Relaxed point defects in K2Cu2ThS4 (C2/m)

Each is one defect in a periodic cell, named by the atoms that it adds and removes. Nearby atoms may have rearranged, and its site needn't be the most stable one. Unless it was free, the lattice is the bulk crystal's, which may come from another functional.

One Cu vacancy (Cu15K16S32Th8), relaxed in r2SCAN:
71
Lattice="2.6066 8.0256 -7.1576 2.6066 -8.0256 -7.1576 -6.7136 0 -21.4262" pbc="T T T"
K -0.978 0 -31.737
S -3.148 -1.993 -30.276
S -3.148 1.993 -30.276
Cu -1.423 -2.003 -28.656
Cu -1.423 2.003 -28.656
Th -4.101 -4.018 -28.593
Th -4.101 4.018 -28.593
Cu 0.481 0 -28.511
S -1.605 -4.012 -27.37
S -1.605 4.012 -27.37
S -1.608 0 -27.342
K 0.012 -2.03 -25.46
K 0.012 2.03 -25.46
K -3.59 -4.052 -24.566
K -3.59 4.052 -24.566
K -3.498 0 -24.409
S -5.755 -2.019 -23.14
S 1.474 0 -23.136
S -5.755 2.019 -23.14
S -1.95 -6.067 -22.676
S -1.947 -2.171 -22.721
S -1.947 2.171 -22.721
S -1.95 6.067 -22.676
Cu -3.982 -1.963 -21.535
Cu -3.982 1.963 -21.535
Cu -2.125 -4.066 -21.376
Th 0.485 -1.996 -21.434
Th -6.676 0 -21.432
Th 0.485 1.996 -21.434
Cu -2.125 4.066 -21.376
S -4.231 0 -20.24
S -0.412 -4.04 -19.737
S -0.243 0 -19.671
S -0.412 4.04 -19.737
K -2.549 -1.954 -18.395
K -2.549 1.954 -18.395
K 1.079 -2 -17.416
K 1.079 2 -17.416
S -1.099 -4.012 -15.976
S -1.091 0 -15.981
S -1.099 4.012 -15.976
S 2.714 0 -15.541
Cu 0.62 -4.013 -14.372
Cu 0.636 0 -14.376
Cu 0.62 4.013 -14.372
Th -2.052 -2.006 -14.292
Th -2.052 2.006 -14.292
Cu 2.533 -2.008 -14.24
Cu 2.533 2.008 -14.24
S 0.44 -6.013 -13.083
S 0.453 -2.005 -13.062
S 0.453 2.005 -13.062
S 0.44 6.013 -13.083
S 4.251 -2.009 -12.626
S -3.007 0 -12.582
S 4.251 2.009 -12.626
K 2.082 -4.019 -11.202
K 2.09 0 -11.193
K 2.082 4.019 -11.202
K -1.561 -2.005 -10.239
K -1.561 2.005 -10.239
S 0.106 -4.013 -8.391
S 0.098 0 -8.379
S 0.106 4.013 -8.391
Cu -2.001 0 -7.217
Cu -0.082 -2.012 -7.072
Th 2.598 0 -7.139
Cu -0.082 2.012 -7.072
S 1.645 -2.014 -5.463
S 1.645 2.014 -5.463
K -0.521 0 -4.043
